Relaxed structures from a DFT study of gaseous SrCp; name: (cyclopentadienyl)strontium

They can include metastable forms and fragments. An ion may have rearranged or come apart. Learned potentials proposed many of the starting structures.

The neutral form of SrCp (5 C, 5 H and 1 Sr atoms, doublet), relaxed in ωB97X-D3(BJ):
11
pbc="F F F"
Sr -0.139 -1.066 1.985
C -1.181 0.227 -0.2
C -0.456 -0.861 -0.733
C 0.918 -0.622 -0.508
C 1.041 0.614 0.164
C -0.257 1.138 0.355
H -2.255 0.356 -0.242
H -0.876 -1.711 -1.256
H 1.734 -1.256 -0.828
H 1.968 1.092 0.45
H -0.497 2.089 0.812

The cation of SrCp (5 C, 5 H and 1 Sr atoms, charge +1, singlet), relaxed in ωB97X-D3(BJ):
11
pbc="F F F"
Sr -0.143 -1.018 1.9
C -0.057 -0.969 -0.737
C 1.131 -0.332 -0.307
C 0.774 0.886 0.319
C -0.636 1.002 0.275
C -1.149 -0.144 -0.377
H -0.116 -1.892 -1.299
H 2.14 -0.684 -0.483
H 1.461 1.628 0.705
H -1.215 1.849 0.622
H -2.189 -0.326 -0.617

The anion of SrCp (5 C, 5 H and 1 Sr atoms, charge -1, singlet), relaxed in ωB97X-D3(BJ):
11
pbc="F F F"
Sr -1.785 -1.349 -0.698
C -0.591 0.855 0.642
C -0.17 0.99 -0.697
C 0.732 -0.058 -0.977
C 0.867 -0.84 0.189
C 0.049 -0.276 1.19
H -1.283 1.508 1.16
H -0.48 1.763 -1.388
H 1.234 -0.23 -1.921
H 1.492 -1.718 0.298
H -0.064 -0.644 2.202
